Relaxed structures from a DFT study of interstitial H in amorphous In-Ga-Zn oxide (In:Ga:Zn = 1:4:1)

They can include metastable forms and reference structures, such as a clean host or a free molecule. Learned potentials proposed many of the starting structures, and made any amorphous part.

A periodic cell (Ga48HIn12O102Zn12, charge +1), relaxed in r2SCAN:
175
Lattice="12.8856 0 0 0 12.8856 0 0 0 12.8856" pbc="T T T"
In 11.873 8.299 0.048
In 1.733 3.426 0.096
O 12.265 3.057 0.231
O 9.786 4.388 0.15
Ga 1.904 7.955 0.181
O 4.565 12.152 0.269
Ga 6.335 0.129 0.446
O 7.426 3.432 0.366
Ga 9.058 2.566 0.626
O 5.816 8.499 0.56
O 8.395 0.771 0.795
O 4.042 3.862 0.785
Ga 1.752 10.843 0.85
O 3.665 6.774 0.899
O 2.865 9.342 0.941
O 5.45 1.637 1.039
Ga 11.416 11.687 1.002
O 12.384 0.38 1.172
O 12.782 10.417 1.224
O 8.224 8.98 1.334
Ga 10.378 6.054 1.363
O 0.64 7.551 1.435
H 4.045 3.288 1.565
Zn 6.513 10.035 1.618
Ga 7.425 7.267 1.656
Ga 4.378 8.324 1.715
O 1.583 4.65 1.815
O 6.87 11.842 1.798
In 3.79 0.587 1.863
O 2.134 1.99 1.869
O 10.902 7.992 1.918
O 9.89 11.281 1.898
O 2.097 12.209 1.99
Ga 11.714 3.25 2.068
O 10.114 2.378 2.155
Zn 3.41 5.433 2.243
Ga 8.553 12.49 2.221
O 11.608 5.055 2.326
O 8.796 6.086 2.376
Ga 0.804 0.685 2.487
O 5.946 6.875 2.699
Zn 9.72 9.444 2.745
Zn 0.405 5.978 2.789
O 5.03 9.589 2.833
In 12.688 9.057 2.937
O 0.029 2.404 3.245
Ga 1.694 3.402 3.262
O 3.518 3.977 3.68
O 4.22 1.183 3.833
O 6.221 3.875 3.81
O 8.474 0.26 3.92
O 3.009 6.825 3.873
Zn 9.782 1.759 3.981
O 8.691 8.355 3.999
O 1.529 9.789 4.002
O 11.244 10.078 3.997
Ga 9.214 6.644 4.087
O 0.229 7.409 4.195
O 0.824 0.127 4.298
Ga 4.956 2.759 4.477
O 1.16 4.767 4.486
Ga 6.052 6.655 4.492
Ga 2.045 8.149 4.79
In 4.888 10.037 4.786
Ga 1.734 11.483 4.848
O 3.562 11.649 4.81
O 9.256 3.399 4.922
O 11.089 0.83 5.003
Ga 7.549 3.935 4.963
Ga 3.044 5.285 5.028
O 7.735 5.903 5.134
O 10.632 6.081 5.054
Ga 4.758 0.118 5.356
Ga 12.79 1.529 5.373
O 6.199 8.335 5.423
O 6.125 11.621 5.395
Ga 7.86 12.181 5.364
O 6.087 1.468 5.581
O 4.822 5.901 5.714
Ga 12.123 7.179 5.727
Zn 8.056 8.948 5.724
Ga 10.776 10.36 5.715
O 8.895 10.67 5.669
O 11.904 3.307 5.843
O 1.499 2.497 5.916
O 3.57 8.832 5.868
Ga 10.465 4.4 5.963
O 4.223 3.364 6.203
Ga 0.603 4.22 6.301
O 11.245 8.645 6.467
O 1.207 7.954 6.553
O 1.309 11.192 6.636
O 7.029 3.854 6.772
O 2.318 5.132 6.775
O 8.376 0.285 6.933
In 10.508 0.468 6.931
O 12.488 5.808 6.885
O 3.772 0.655 6.968
Ga 2.944 2.317 7.03
Ga 5.319 4.575 7.144
Ga 8.102 5.966 7.102
In 5.114 7.776 7.147
O 11.202 11.422 7.131
Zn 6.979 1.936 7.181
O 8.637 7.749 7.194
O 12.595 0.944 7.346
O 9.543 4.917 7.519
In 2.334 9.617 7.452
Ga 1.875 6.638 7.691
O 6.371 6.161 7.802
O 4.048 10.866 7.92
Ga 10.306 8.169 7.96
Zn 0.094 11.907 8.015
O 0.124 3.815 8.305
O 3.429 7.489 8.299
O 10.348 2.007 8.441
Ga 3.366 12.499 8.413
O 6.299 9.107 8.468
Ga 12.178 2.252 8.613
Ga 8.079 12.721 8.729
Ga 12.145 5.428 8.756
O 2.755 2.454 8.896
O 4.973 4.293 8.963
O 9.529 9.482 9.004
O 6.392 12.145 8.973
O 7.407 1.628 9.144
O 11.044 6.926 9.063
Ga 5.438 10.606 9.081
O 0.934 6.271 9.233
O 1.712 12.657 9.16
Ga 7.883 8.694 9.367
O 2.085 9.517 9.492
O 8.032 6.947 9.843
O 12.461 10.959 9.775
In 9.198 2.865 9.884
In 6.321 5.657 9.937
Zn 9.616 5.902 9.915
O 9.358 12.354 9.911
O 4.196 0.025 10.132
Ga 1.7 1.354 10.095
Zn 3.448 8.31 10.108
Ga 3.875 3.29 10.174
O 11.008 4.472 10.225
Ga 5.943 0.834 10.276
O 12.742 1.611 10.302
In 10.539 10.711 10.409
O 8.131 4.496 10.544
O 5.075 7.26 10.747
O 4.634 10.192 10.738
Ga 0.99 10.291 10.693
Ga 1.702 5.743 10.768
O 5.302 2.447 11.056
O 3.262 4.781 11.143
O 7.596 9.408 11.112
O 2.483 2.16 11.522
O 2.588 7.185 11.535
O 6.932 0.042 11.603
Zn 5.807 8.884 11.611
Ga 3.829 11.704 11.553
O 9.774 1.957 11.733
Zn 8.913 0.098 11.779
O 0.576 4.861 11.835
O 0.646 8.941 11.921
O 2.012 11.371 11.92
Ga 11.582 4.634 12.035
O 10.293 9.274 11.966
In 11.775 1.225 12.119
O 5.878 5.069 12.055
Ga 4.308 6.143 12.084
O 10.85 12.165 12.152
Ga 8.008 4.968 12.388
Ga 8.642 8.619 12.409
O 11.14 6.396 12.549
Ga 5.629 3.174 12.794
O 8.091 6.794 12.8

A periodic cell (Ga48HIn12O102Zn12, charge +1), relaxed in HSE06:
175
Lattice="12.8856 0 0 0 12.8856 0 0 0 12.8856" pbc="T T T"
In 11.857 8.299 0.048
In 1.732 3.427 0.101
O 9.793 4.387 0.143
O 12.264 3.051 0.224
Ga 1.876 7.978 0.166
O 4.546 12.174 0.262
Ga 6.321 0.125 0.45
O 7.432 3.435 0.351
O 5.792 8.577 0.528
Ga 9.057 2.57 0.632
O 8.4 0.778 0.805
O 4.061 3.88 0.775
Ga 1.73 10.876 0.839
O 3.691 6.8 0.895
O 2.832 9.368 0.924
O 5.447 1.64 1.029
Ga 11.411 11.697 1.012
O 12.383 0.385 1.175
O 12.781 10.434 1.233
O 8.222 8.958 1.343
Ga 10.411 6.039 1.369
O 0.641 7.568 1.437
H 4.075 3.343 1.576
Ga 4.352 8.398 1.641
Zn 6.527 10.026 1.639
Ga 7.487 7.238 1.7
O 1.605 4.66 1.807
O 6.876 11.839 1.784
In 3.783 0.617 1.851
O 2.133 2.001 1.859
O 10.918 7.996 1.915
O 9.889 11.292 1.91
O 2.097 12.236 1.972
Ga 11.722 3.242 2.059
O 10.115 2.391 2.157
Ga 8.547 12.496 2.224
O 11.632 5.043 2.329
Zn 3.414 5.472 2.251
O 8.85 6.07 2.396
Ga 0.802 0.696 2.491
O 6.007 6.851 2.704
Zn 9.733 9.437 2.748
Zn 0.416 5.982 2.796
O 5.033 9.555 2.846
In 12.697 9.06 2.936
O 0.043 2.41 3.234
Ga 1.705 3.413 3.246
O 3.525 3.975 3.674
O 4.227 1.173 3.822
O 6.24 3.828 3.807
O 8.474 0.254 3.926
O 2.994 6.814 3.894
Zn 9.772 1.768 3.983
O 8.699 8.335 3.998
O 1.525 9.789 4.01
O 11.254 10.068 3.999
Ga 9.232 6.633 4.108
O 0.227 7.418 4.199
O 0.817 0.129 4.301
Ga 4.96 2.743 4.479
O 1.171 4.752 4.485
Ga 6.062 6.673 4.493
Ga 2.045 8.152 4.795
In 4.873 10.039 4.779
O 3.552 11.644 4.817
O 9.249 3.404 4.938
Ga 1.725 11.484 4.858
O 11.084 0.858 5.02
Ga 7.544 3.939 4.974
Ga 3.051 5.272 5.027
O 7.739 5.902 5.142
O 10.641 6.077 5.082
Ga 4.747 0.111 5.354
Ga 12.789 1.532 5.391
O 6.191 8.34 5.43
O 6.118 11.612 5.376
Ga 7.852 12.177 5.366
O 6.07 1.45 5.595
O 4.835 5.896 5.7
Ga 12.135 7.183 5.736
Zn 8.052 8.948 5.713
Ga 10.772 10.356 5.709
O 8.893 10.668 5.651
O 1.488 2.493 5.944
O 11.903 3.321 5.852
O 3.573 8.841 5.871
Ga 10.456 4.397 5.975
O 4.221 3.363 6.199
Ga 0.606 4.221 6.3
O 11.244 8.644 6.467
O 1.218 7.963 6.553
O 1.304 11.181 6.64
O 7.017 3.841 6.772
O 2.324 5.135 6.768
O 8.377 0.262 6.947
In 10.501 0.471 6.932
O 12.528 5.824 6.894
O 3.759 0.653 6.968
Ga 2.946 2.318 7.033
Ga 5.318 4.575 7.137
Ga 8.09 5.989 7.099
In 5.111 7.774 7.144
O 11.194 11.434 7.109
Zn 6.979 1.927 7.183
O 8.639 7.762 7.195
O 12.572 0.948 7.359
O 9.521 4.932 7.519
In 2.337 9.62 7.451
Ga 1.87 6.636 7.682
O 6.361 6.162 7.791
O 4.033 10.874 7.933
Ga 10.312 8.17 7.96
Zn 0.085 11.908 8.014
O 0.111 3.81 8.302
O 3.426 7.494 8.282
Ga 3.362 12.509 8.42
O 10.333 1.999 8.459
O 6.294 9.103 8.472
Ga 12.16 2.256 8.625
Ga 8.075 12.71 8.743
Ga 12.168 5.429 8.763
O 2.765 2.459 8.899
O 4.981 4.296 8.957
O 11.045 6.911 9.041
O 9.535 9.463 9.02
O 6.392 12.136 8.986
Ga 5.432 10.604 9.074
O 7.406 1.612 9.155
O 0.954 6.257 9.237
O 1.711 12.678 9.163
Ga 7.884 8.673 9.357
O 2.063 9.505 9.482
Zn 9.602 5.846 9.817
O 8.022 6.92 9.811
O 12.444 10.955 9.781
In 9.18 2.83 9.907
In 6.312 5.653 9.931
O 9.341 12.324 9.929
O 4.198 0.025 10.133
Ga 1.694 1.375 10.093
Zn 3.428 8.293 10.098
Ga 3.882 3.3 10.172
O 11.023 4.467 10.22
Ga 5.94 0.828 10.287
O 12.736 1.613 10.31
In 10.532 10.698 10.422
O 8.139 4.479 10.533
O 5.062 7.249 10.742
O 4.62 10.198 10.724
Ga 0.98 10.287 10.683
Ga 1.708 5.738 10.779
O 5.298 2.446 11.053
O 3.275 4.795 11.133
O 7.601 9.371 11.102
O 2.471 2.185 11.517
O 2.572 7.188 11.546
Ga 3.823 11.703 11.548
O 6.928 0.047 11.615
Zn 5.799 8.884 11.575
O 9.778 1.949 11.742
Zn 8.912 0.091 11.796
O 0.584 4.844 11.831
O 0.616 8.95 11.921
O 2.005 11.367 11.906
Ga 11.586 4.632 12.024
O 5.889 5.07 12.032
O 10.278 9.267 11.975
In 11.774 1.222 12.122
Ga 4.318 6.141 12.09
O 10.857 12.167 12.161
Ga 8.021 4.965 12.373
Ga 8.628 8.603 12.417
O 11.172 6.386 12.571
Ga 5.635 3.177 12.787
O 8.094 6.781 12.822

A periodic cell (Ga48HIn12O102Zn12, charge -1), relaxed in r2SCAN:
175
Lattice="12.8856 0 0 0 12.8856 0 0 0 12.8856" pbc="T T T"
In 1.768 3.293 0.145
In 11.901 8.26 0.084
O 9.75 4.399 0.179
Ga 1.957 7.818 0.243
O 12.229 3.099 0.29
O 7.405 3.348 0.305
O 3.9 4.046 0.326
O 4.591 12.139 0.371
Ga 6.363 0.153 0.553
O 5.822 8.423 0.631
Ga 9.072 2.553 0.651
O 8.399 0.758 0.882
O 3.67 6.69 0.932
O 2.879 9.241 1.006
Ga 1.799 10.764 0.955
Ga 11.444 11.706 1.05
O 5.414 1.654 1.119
O 12.386 0.398 1.281
Ga 10.345 5.975 1.344
O 8.217 9.006 1.297
O 12.796 10.407 1.259
O 0.636 7.521 1.48
Ga 7.378 7.3 1.587
Zn 6.456 10.044 1.609
O 1.547 4.59 1.78
O 10.882 8.009 1.922
Ga 4.394 8.155 1.851
O 9.886 11.312 1.908
O 6.865 11.835 1.899
In 3.821 0.57 1.996
O 2.181 1.962 2.044
Zn 3.513 5.085 1.978
Ga 11.686 3.261 2.113
O 2.124 12.18 2.054
O 10.08 2.413 2.208
O 8.759 6.134 2.35
Ga 8.549 12.494 2.34
O 11.567 5.062 2.4
Ga 0.827 0.658 2.55
O 5.924 6.859 2.688
Zn 9.68 9.466 2.727
Zn 0.393 5.997 2.781
O 5.012 9.549 2.847
In 12.632 9.072 2.966
O 0 2.405 3.289
Ga 1.646 3.411 3.272
O 6.277 3.678 3.728
O 3.493 4.064 3.67
O 2.948 7.047 3.814
O 8.419 0.344 3.994
O 4.364 1.186 3.966
Zn 9.73 1.818 4.035
O 8.617 8.418 3.989
O 1.457 9.872 4.039
O 11.184 10.097 4.014
Ga 9.166 6.713 4.052
O 0.191 7.46 4.234
O 0.818 0.148 4.361
Ga 4.825 2.89 4.415
O 1.106 4.833 4.383
Ga 6.043 6.757 4.487
Ga 1.979 8.26 4.84
In 4.829 10.061 4.774
O 3.548 11.715 4.818
O 9.253 3.497 4.919
Ga 7.52 3.953 4.942
Ga 2.987 5.505 4.864
Ga 1.731 11.518 4.928
O 11.064 0.866 5.003
O 10.572 6.164 5.037
O 7.692 5.943 5.075
Ga 12.758 1.579 5.352
O 6.176 8.387 5.448
O 6.087 11.544 5.435
Ga 4.806 0.112 5.504
Ga 7.689 12.449 5.533
O 4.786 5.936 5.579
O 8.833 10.807 5.65
Ga 12.056 7.248 5.736
Zn 8.018 9.09 5.716
Ga 10.68 10.426 5.723
O 11.88 3.36 5.832
O 1.503 2.566 5.87
O 3.532 8.893 5.905
O 6.354 1.139 5.966
Ga 10.454 4.495 5.97
O 4.294 3.216 6.217
Ga 0.576 4.297 6.225
O 11.182 8.703 6.476
O 2.22 5.254 6.574
O 1.16 8.012 6.604
O 6.942 3.986 6.686
O 1.359 11.206 6.716
O 12.369 5.82 6.841
In 10.536 0.475 6.944
O 3.715 0.627 7.038
Ga 2.902 2.285 7.023
Ga 8.019 6 7.041
O 8.514 0.193 7.114
O 11.252 11.433 7.141
Ga 5.154 4.663 7.183
In 5.098 7.815 7.165
O 8.581 7.796 7.166
O 12.618 0.997 7.298
Zn 6.762 2.207 7.508
O 9.491 5.009 7.512
In 2.345 9.621 7.566
Ga 1.93 6.673 7.656
O 6.331 6.219 7.819
H 3.958 5.251 8.041
Ga 10.252 8.182 7.955
O 4.063 10.869 8.01
Zn 0.1 11.923 8.046
O 0.198 3.875 8.245
O 3.387 7.637 8.297
O 10.332 2.115 8.375
Ga 12.16 2.352 8.516
O 6.271 9.104 8.519
Ga 3.352 12.479 8.51
Ga 12.177 5.476 8.733
Ga 8.099 12.698 8.832
O 5.646 3.731 8.899
O 2.785 2.39 8.979
O 11.039 6.948 9.042
O 9.506 9.492 9.031
O 6.412 12.103 9.11
O 0.964 6.305 9.184
Ga 5.422 10.577 9.206
O 1.678 12.651 9.191
O 7.45 1.574 9.318
Ga 7.867 8.665 9.371
O 2.159 9.513 9.623
Zn 9.607 5.777 9.714
O 8.056 6.912 9.811
O 12.502 10.885 9.812
Ga 4.186 3.257 9.892
In 6.388 5.596 9.899
In 9.254 2.736 9.993
O 9.376 12.34 10.036
Ga 1.598 1.332 10.143
O 12.628 1.611 10.144
O 11.101 4.478 10.196
Zn 3.414 8.178 10.212
O 4.18 12.814 10.23
Ga 5.953 0.726 10.395
In 10.574 10.699 10.44
O 8.242 4.454 10.524
Ga 1.765 5.561 10.62
O 3.411 4.726 10.659
O 5.031 7.121 10.782
Ga 1.004 10.231 10.792
O 4.675 10.13 10.869
O 7.561 9.335 11.126
O 5.121 2.263 11.165
O 2.558 6.941 11.594
O 6.976 0.006 11.725
O 0.694 4.609 11.68
Zn 5.798 8.701 11.653
Ga 3.839 11.627 11.674
O 9.893 1.919 11.832
Zn 9.007 0.083 11.905
O 1.646 1.535 11.957
Ga 11.675 4.59 12.004
O 5.975 4.992 11.959
O 0.694 8.828 11.961
O 10.327 9.231 11.965
O 2.032 11.279 12.024
In 12.061 1.216 12.142
Ga 4.258 5.844 12.095
O 10.987 12.172 12.181
Ga 8.001 4.92 12.359
Ga 8.666 8.598 12.394
O 11.288 6.31 12.614
Ga 5.546 3.134 12.824
O 8.108 6.774 12.768

A periodic cell (Ga48HIn12O102Zn12, charge -1), relaxed in HSE06:
175
Lattice="12.8856 0 0 0 12.8856 0 0 0 12.8856" pbc="T T T"
In 1.843 3.289 0.131
In 11.876 8.213 0.137
O 12.202 3.091 0.222
O 9.628 4.344 0.208
Ga 1.934 7.821 0.23
O 7.327 3.331 0.298
O 3.942 4.085 0.32
O 4.56 12.105 0.378
Ga 6.315 0.114 0.563
O 5.822 8.446 0.62
Ga 8.983 2.536 0.677
O 8.331 0.752 0.893
O 3.687 6.704 0.912
O 2.853 9.241 1.004
Ga 1.79 10.776 0.952
O 5.367 1.618 1.104
Ga 11.441 11.712 1.068
O 12.39 0.415 1.233
Ga 10.263 5.77 1.306
O 8.222 8.999 1.296
O 12.81 10.448 1.285
O 0.633 7.488 1.462
Ga 7.393 7.302 1.589
Zn 6.471 10.026 1.643
O 1.55 4.574 1.751
Ga 4.382 8.188 1.805
O 9.882 11.36 1.939
O 6.851 11.825 1.914
In 3.793 0.566 1.996
O 2.18 1.961 2.049
Zn 3.505 5.111 1.969
O 10.948 8.173 1.988
O 2.109 12.194 2.05
Ga 11.685 3.208 2.067
O 10.077 2.361 2.179
O 11.549 5.003 2.38
O 8.796 6.175 2.361
Ga 8.518 12.51 2.357
Ga 0.813 0.67 2.546
O 5.954 6.865 2.681
Zn 0.359 5.997 2.773
Zn 9.696 9.523 2.759
O 5.005 9.528 2.857
In 12.615 9.127 3.003
Ga 1.633 3.417 3.244
O 12.881 2.396 3.25
O 6.29 3.651 3.717
O 3.487 4.067 3.654
O 2.941 7.041 3.822
O 8.426 0.343 4.015
O 4.379 1.182 3.954
Zn 9.747 1.812 4.045
O 8.633 8.45 4
Ga 9.197 6.756 4.057
O 1.454 9.884 4.056
O 11.206 10.186 4.068
O 0.191 7.483 4.23
O 0.807 0.159 4.366
Ga 4.817 2.896 4.386
O 1.104 4.823 4.366
Ga 6.054 6.774 4.476
Ga 1.979 8.263 4.829
In 4.813 10.066 4.768
O 3.54 11.718 4.82
O 9.258 3.513 4.883
Ga 7.529 3.974 4.918
Ga 2.987 5.499 4.852
Ga 1.723 11.531 4.941
O 10.593 6.181 5.035
O 11.068 0.891 5.064
O 7.707 5.958 5.056
Ga 12.765 1.579 5.403
O 6.167 8.392 5.447
O 6.086 11.538 5.398
Ga 4.809 0.108 5.491
O 4.798 5.931 5.55
Ga 7.686 12.453 5.554
Ga 12.079 7.263 5.744
Zn 8.008 9.102 5.723
O 8.828 10.816 5.709
O 11.887 3.375 5.81
Ga 10.678 10.452 5.767
O 1.498 2.561 5.894
Ga 10.46 4.502 5.936
O 3.533 8.899 5.9
O 6.36 1.095 5.994
O 4.306 3.211 6.193
Ga 0.578 4.293 6.221
O 11.192 8.71 6.486
O 2.224 5.254 6.556
O 1.174 8.013 6.596
O 6.945 3.985 6.657
O 1.363 11.215 6.732
O 12.401 5.83 6.837
In 10.547 0.497 6.998
O 3.716 0.624 7.026
Ga 2.92 2.29 7.019
Ga 8.032 6.006 7.021
O 8.533 0.205 7.133
Ga 5.164 4.67 7.146
In 5.101 7.814 7.156
O 8.591 7.794 7.153
O 11.248 11.457 7.184
O 12.608 1.018 7.367
Zn 6.74 2.218 7.496
O 9.493 5 7.476
Ga 1.942 6.672 7.64
In 2.341 9.617 7.556
O 6.341 6.226 7.789
Ga 10.251 8.173 7.948
H 3.979 5.271 8.017
O 4.045 10.86 8.017
Zn 0.105 11.927 8.077
O 0.178 3.866 8.244
O 3.394 7.645 8.278
O 10.364 2.068 8.505
O 6.272 9.098 8.517
Ga 3.342 12.478 8.491
Ga 12.187 2.344 8.629
Ga 12.197 5.482 8.723
Ga 8.093 12.669 8.83
O 5.658 3.747 8.875
O 2.822 2.411 8.952
O 11.039 6.936 9.019
O 9.505 9.468 9.036
O 6.411 12.081 9.108
O 0.992 6.289 9.172
Ga 5.412 10.569 9.197
O 1.687 12.689 9.195
O 7.426 1.544 9.317
Ga 7.865 8.651 9.371
O 2.108 9.497 9.602
Zn 9.624 5.761 9.717
O 8.059 6.894 9.784
Ga 4.207 3.268 9.883
In 6.38 5.615 9.863
O 12.48 10.909 9.864
In 9.153 2.695 10.002
O 9.336 12.282 10.056
Ga 1.693 1.345 10.187
O 11.168 4.519 10.206
Zn 3.42 8.205 10.195
O 4.184 12.791 10.214
O 12.72 1.66 10.285
Ga 5.938 0.698 10.393
O 8.256 4.45 10.512
In 10.556 10.66 10.451
O 3.459 4.758 10.639
Ga 1.819 5.584 10.605
O 5.042 7.141 10.763
Ga 0.978 10.199 10.803
O 4.65 10.121 10.852
O 5.158 2.267 11.131
O 7.572 9.313 11.124
O 2.574 6.974 11.581
Zn 5.8 8.717 11.645
O 0.78 4.64 11.702
Ga 3.821 11.625 11.667
O 6.926 12.845 11.736
O 9.79 1.89 11.833
Zn 8.93 0.026 11.919
O 2.092 1.635 11.902
O 5.989 5.012 11.897
Ga 11.804 4.616 11.959
O 0.644 8.813 11.98
O 10.33 9.176 11.956
O 2.023 11.255 12.016
In 11.853 1.216 12.139
Ga 4.289 5.87 12.081
O 10.912 12.155 12.211
Ga 7.926 4.902 12.338
Ga 8.663 8.578 12.4
O 11.26 6.25 12.669
Ga 5.503 3.091 12.814
O 8.104 6.755 12.779

A periodic cell (Ga48HIn12O102Zn12, charge -1), relaxed in r2SCAN:
175
Lattice="12.8856 0 0 0 12.8856 0 0 0 12.8856" pbc="T T T"
Ga 5.508 3.202 0.022
Ga 1.998 7.972 0.086
In 1.94 3.458 0.165
O 9.726 4.413 0.155
O 12.197 3.041 0.258
O 4.544 12.191 0.293
O 7.368 3.4 0.416
Ga 6.297 0.15 0.462
Ga 9.038 2.579 0.638
O 3.987 4.152 0.607
O 3.56 6.818 0.708
O 5.768 8.403 0.708
O 8.435 0.77 0.808
Ga 1.729 10.875 0.819
O 2.868 9.415 0.864
Ga 11.42 11.685 1.047
O 5.426 1.655 1.104
O 12.342 0.397 1.246
Ga 10.222 6.066 1.24
O 0.627 7.657 1.297
O 12.786 10.428 1.279
O 8.196 8.994 1.38
Zn 6.457 10.036 1.627
Ga 7.348 7.282 1.674
O 10.862 7.911 1.795
O 6.881 11.842 1.759
In 3.758 0.658 1.895
O 1.58 4.69 1.918
Ga 4.225 8.312 1.891
O 9.897 11.256 1.935
O 2.126 2.036 1.979
O 2.08 12.243 1.975
Ga 11.695 3.247 2.079
O 11.561 5.083 2.139
O 10.076 2.419 2.189
Zn 3.494 5.47 2.218
Ga 8.553 12.468 2.219
Zn 0.299 6.085 2.313
O 8.745 6.067 2.39
Ga 0.795 0.699 2.521
Zn 9.76 9.379 2.725
O 5.978 6.77 2.766
O 5.028 9.695 2.843
In 12.818 9.025 2.974
O 3.268 7.344 3.17
O 0.006 2.428 3.284
Ga 1.703 3.425 3.309
O 8.46 0.24 3.922
O 4.171 1.231 3.895
O 6.187 3.911 3.903
O 3.408 4.088 3.895
Zn 9.785 1.726 3.989
O 8.771 8.317 4.023
O 11.292 9.973 3.981
Ga 9.262 6.595 4.076
O 0.256 7.213 4.11
O 1.574 9.663 4.127
O 0.819 0.085 4.318
H 0.514 5.466 4.401
Ga 4.882 2.82 4.539
Ga 6.127 6.604 4.541
O 0.953 4.637 4.661
Ga 2.276 7.842 4.723
In 4.888 10.024 4.806
O 3.561 11.652 4.835
O 9.293 3.385 4.905
Ga 1.742 11.414 4.862
O 11.081 0.763 4.997
Ga 7.582 3.904 4.987
O 10.706 6.036 5.004
Ga 2.99 5.473 5.239
O 7.813 5.867 5.182
Ga 4.75 0.131 5.378
Ga 12.783 1.469 5.402
O 6.232 8.315 5.44
O 6.114 11.62 5.426
Ga 7.847 12.166 5.374
O 6.102 1.458 5.584
O 8.902 10.651 5.618
Zn 8.083 8.912 5.72
Ga 10.775 10.305 5.686
O 4.907 5.895 5.801
Ga 12.222 7.191 5.77
Ga 10.527 4.389 5.942
O 3.616 8.789 5.91
O 1.5 2.431 6.005
O 11.883 3.179 5.951
O 4.303 3.319 6.338
Ga 0.561 4.067 6.549
O 11.228 8.611 6.478
O 1.092 7.89 6.63
O 1.338 11.185 6.665
O 7.118 3.826 6.807
In 10.478 0.422 6.928
O 12.396 5.713 6.891
O 8.364 0.238 6.964
O 3.79 0.645 7.023
O 2.265 4.923 6.98
Ga 2.967 2.316 7.113
O 11.199 11.379 7.092
Zn 6.925 1.911 7.213
Ga 5.433 4.581 7.159
Ga 8.218 5.943 7.151
O 8.671 7.74 7.201
In 5.144 7.754 7.179
O 12.557 0.876 7.363
In 2.301 9.535 7.414
O 9.651 4.871 7.525
Ga 1.823 6.557 7.711
O 6.487 6.178 7.848
O 4.042 10.812 7.949
Ga 10.289 8.189 8.003
Zn 0.086 11.865 8.008
O 3.405 7.402 8.274
O 0.025 3.751 8.414
Ga 3.342 12.438 8.42
O 10.308 1.932 8.499
O 6.284 9.067 8.546
Ga 12.143 2.143 8.663
Ga 11.984 5.403 8.756
Ga 8.044 12.739 8.776
O 2.776 2.42 9.01
O 5.133 4.317 8.966
O 9.499 9.531 9.028
O 6.391 12.083 9.04
O 11.021 6.974 9.134
O 7.324 1.621 9.153
O 0.809 6.197 9.219
Ga 5.403 10.566 9.154
O 1.701 12.65 9.173
Ga 7.869 8.754 9.475
O 2.103 9.51 9.466
O 12.445 10.945 9.743
In 9.281 3.014 9.886
Ga 4.011 3.358 10.046
In 6.42 5.759 9.966
O 8.15 7.032 9.969
O 9.328 12.359 9.956
Zn 3.416 8.217 10.078
O 4.178 12.883 10.145
Ga 1.725 1.284 10.226
Ga 5.9 0.844 10.304
O 12.733 1.534 10.317
O 10.999 4.491 10.287
In 10.541 10.746 10.436
Zn 9.825 6.236 10.513
O 8.159 4.554 10.577
Ga 1.008 10.314 10.648
Ga 1.605 5.677 10.733
O 5.011 7.187 10.801
O 4.615 10.167 10.818
O 3.183 4.707 10.993
O 5.192 2.424 11.127
O 7.477 9.423 11.213
O 2.432 7.161 11.387
O 6.918 0.104 11.633
Ga 3.813 11.702 11.59
O 9.79 1.994 11.742
Zn 5.685 8.785 11.745
Zn 8.907 0.166 11.783
O 2.213 1.807 11.869
O 0.624 9.024 11.905
O 10.237 9.267 11.943
O 1.981 11.416 11.891
O 0.606 4.854 11.977
O 5.947 5.063 12.007
Ga 11.62 4.57 12.088
Ga 4.255 5.914 12.131
In 11.815 1.217 12.157
O 10.882 12.156 12.182
O 11.028 6.41 12.326
Ga 7.904 4.936 12.412
Ga 8.585 8.659 12.463
O 8.138 6.787 12.852
In 11.861 8.311 12.863
